Relaxed point defects in Pt3GaSi5 (P-1)

Each is one defect in a periodic cell, named by the atoms that it adds and removes. Nearby atoms may have rearranged, and its site needn't be the most stable one. Unless it was free, the lattice is the bulk crystal's, which may come from another functional.

P in place of one Pt atom (Ga8PPt23Si40), relaxed in r2SCAN:
72
Lattice="8.2557 2.0508 -6.6734 -2.3616 8.171 -6.683 1.192 2.0297 13.355" pbc="T T T"
Si 5.97 10.199 -10.85
Si 4.709 8.142 -9.153
Pt 5.944 10.167 -8.379
Pt 2.382 8.23 -8.327
Pt 5.809 6.1 -8.192
Si 7.13 4.131 -7.487
Si 3.446 6.14 -7.475
Si 0.025 8.114 -7.522
Si 2.376 8.222 -5.854
Si 5.959 10.162 -5.865
Si 5.724 6.137 -5.772
P 7.725 4.098 -5.198
Pt 3.64 10.227 -5.087
Pt 3.412 6.195 -4.982
Pt 7.057 8.046 -5.018
Pt 0.05 8.087 -5.02
Ga 4.964 4.064 -4.332
Si 4.7 8.177 -4.157
Si 1.125 6.063 -4.124
Si 3.533 2.048 -2.535
Ga -0.05 4.074 -2.516
Ga 7.055 4.08 -2.529
Si 3.512 6.132 -2.503
Si 0.03 8.172 -2.517
Si 7.083 8.185 -2.502
Ga 3.531 10.242 -2.495
Pt 1.231 1.986 -1.665
Pt 4.65 4.088 -1.673
Pt 4.764 8.134 -1.654
Pt 1.173 6.176 -1.633
Si 5.925 2.08 -0.863
Si 2.335 4.119 -0.87
Si 2.39 8.185 -0.866
Si -1.187 6.085 -0.824
Si 5.912 6.102 -0.845
Si 5.841 10.236 -0.809
Si 1.598 2.045 0.749
Si 4.767 4.078 0.804
Si 8.231 6.143 0.799
Si 1.192 6.17 0.838
Si 4.77 8.196 0.84
Si 1.084 10.147 0.87
Pt 2.439 4.184 1.634
Pt 5.887 6.104 1.646
Pt 2.428 8.184 1.586
Pt 5.824 10.347 1.689
Si 0.109 4.11 2.494
Si 3.569 6.179 2.52
Ga 0.001 8.135 2.522
Si 3.48 10.224 2.518
Ga 3.624 2.049 2.552
Si 7.049 4.104 2.571
Ga 7.054 8.206 2.561
Si 2.404 4.074 4.155
Si 5.894 6.14 4.157
Ga 2.334 8.162 4.161
Pt 0.045 4.106 4.959
Pt 3.579 6.066 5.02
Pt 3.463 2.03 5.107
Pt 7.101 4.189 5.103
Pt -0.083 8.161 5.095
Si 1.201 6.136 5.803
Si 1.126 2.037 5.86
Si 4.696 4.04 5.877
Si 3.531 6.112 7.526
Si -0.044 8.145 7.54
Si 6.876 4.087 7.561
Pt 1.178 6.111 8.25
Pt 1.093 2.057 8.355
Pt 4.544 3.993 8.353
Si 2.261 4.085 9.2
Si 1.17 2.027 10.861

P in place of one Ga atom (Ga7PPt24Si40), relaxed in r2SCAN:
72
Lattice="8.2557 2.0508 -6.6734 -2.3616 8.171 -6.683 1.192 2.0297 13.355" pbc="T T T"
Si 5.925 10.197 -10.886
Si 4.715 8.169 -9.18
Pt 5.928 10.209 -8.365
Pt 2.378 8.224 -8.338
Pt 5.822 6.149 -8.236
Si 7.126 4.145 -7.49
Si 3.474 6.133 -7.508
Si 0.01 8.118 -7.518
Si 5.957 10.229 -5.854
Si 5.865 6.111 -5.797
Si 2.352 8.214 -5.847
Pt 7.05 8.142 -5.051
Pt 3.629 10.227 -5.086
Pt 7.167 4.1 -5.033
Pt 3.49 6.193 -5.014
Pt -0.01 8.102 -5.034
Ga 4.705 4.095 -4.186
Si 1.168 6.104 -4.177
Si 4.721 8.191 -4.178
Si 3.554 2.053 -2.505
Ga -0.024 4.075 -2.524
P 7.057 4.087 -2.519
Si 3.542 6.125 -2.512
Si 0.017 8.188 -2.528
Si 7.083 8.175 -2.535
Ga 3.535 10.231 -2.511
Pt 1.2 6.185 -1.673
Pt 4.768 8.117 -1.675
Pt 1.241 1.995 -1.638
Pt 4.691 4.094 -1.598
Si 2.342 4.108 -0.851
Si -1.176 6.128 -0.861
Si 2.399 8.198 -0.875
Si 5.919 2.044 -0.837
Si 5.9 6.126 -0.796
Si 5.849 10.224 -0.826
Si 1.254 2.029 0.842
Si 1.173 6.169 0.811
Si 8.242 6.153 0.825
Si 4.782 8.154 0.829
Si 4.708 4.058 0.868
Si 1.156 10.175 0.869
Pt 2.343 4.149 1.638
Pt 2.446 8.163 1.575
Pt 5.888 6.065 1.675
Pt 5.858 10.257 1.669
Ga 3.576 2.043 2.519
Si 0.024 4.125 2.463
Si 3.552 6.137 2.508
Ga 0.033 8.173 2.519
Ga 7.115 8.166 2.539
Si 3.536 10.185 2.514
Si 7.083 4.084 2.553
Si 2.367 4.058 4.153
Si 5.919 6.142 4.183
Ga 2.342 8.149 4.153
Pt 0.006 4.095 4.985
Pt 3.58 6.047 5.008
Pt 3.479 2.04 5.096
Pt 7.126 4.165 5.062
Pt -0.071 8.133 5.091
Si 1.203 6.109 5.787
Si 1.173 2.057 5.889
Si 4.749 4.044 5.86
Si 7.08 4.12 7.535
Si 3.596 6.101 7.497
Si -0.022 8.113 7.538
Pt 1.261 6.1 8.238
Pt 4.707 4.01 8.349
Pt 1.143 2.104 8.366
Si 2.373 4.09 9.204
Si 1.201 2.025 10.873

P in place of one Si atom (Ga8PPt24Si39), relaxed in r2SCAN:
72
Lattice="8.2557 2.0508 -6.6734 -2.3616 8.171 -6.683 1.192 2.0297 13.355" pbc="T T T"
Si 5.901 10.234 -10.845
Si 4.716 8.167 -9.19
Pt 5.817 6.134 -8.273
Pt 2.384 8.241 -8.334
Pt 5.955 10.15 -8.336
Si 7.117 4.133 -7.548
Si 3.481 6.153 -7.504
Si 0.018 8.14 -7.51
Si 5.829 6.101 -5.832
Si 2.343 8.213 -5.847
Si 5.96 10.183 -5.844
Pt 7.153 4.087 -5.097
Pt 3.62 10.217 -5.091
Pt 3.48 6.193 -5.005
Pt -0.021 8.103 -5.018
Pt 7.053 8.114 -5.017
Si 1.161 6.106 -4.166
Si 4.717 8.181 -4.166
Ga 4.744 4.101 -4.149
Si 3.549 2.056 -2.521
Ga -0.027 4.077 -2.541
Ga 7.04 4.06 -2.498
Si 3.533 6.117 -2.504
Si 0.015 8.173 -2.517
Si 7.078 8.208 -2.489
Ga 3.521 10.211 -2.516
Pt 1.227 1.984 -1.682
Pt 1.2 6.179 -1.664
Pt 4.763 8.107 -1.66
Pt 4.627 4.088 -1.569
Si 5.936 2.076 -0.854
Si 2.398 8.193 -0.866
Si 2.291 4.093 -0.825
Si -1.162 6.076 -0.831
Si 5.913 6.087 -0.832
Si 5.847 10.229 -0.829
Si 1.25 1.999 0.802
Si 1.185 6.187 0.81
Si 8.245 6.156 0.815
Si 4.787 8.157 0.83
Si 4.666 4.05 0.878
Si 1.153 10.178 0.872
Pt 5.877 6.057 1.648
Pt 2.454 8.175 1.586
Pt 2.317 4.138 1.67
Pt 5.861 10.279 1.661
Ga 3.561 2.039 2.532
P -0.009 4.069 2.518
Si 7.076 4.076 2.519
Si 3.546 6.137 2.506
Ga 0.035 8.163 2.518
Ga 7.106 8.168 2.506
Si 3.544 10.206 2.516
Si 2.396 4.067 4.199
Si 5.921 6.132 4.154
Ga 2.35 8.168 4.159
Pt 0.027 4.138 5.025
Pt 7.115 4.15 5.028
Pt 3.606 6.07 5.01
Pt 3.47 2.027 5.109
Pt -0.067 8.172 5.094
Si 1.13 2.046 5.847
Si 4.748 4.043 5.848
Si 1.229 6.156 5.793
Si 7.084 4.132 7.512
Si 3.608 6.108 7.502
Si -0.025 8.126 7.541
Pt 1.265 6.107 8.238
Pt 1.135 2.084 8.334
Pt 4.718 4.025 8.33
Si 2.373 4.081 9.169
Si 1.187 2.023 10.841
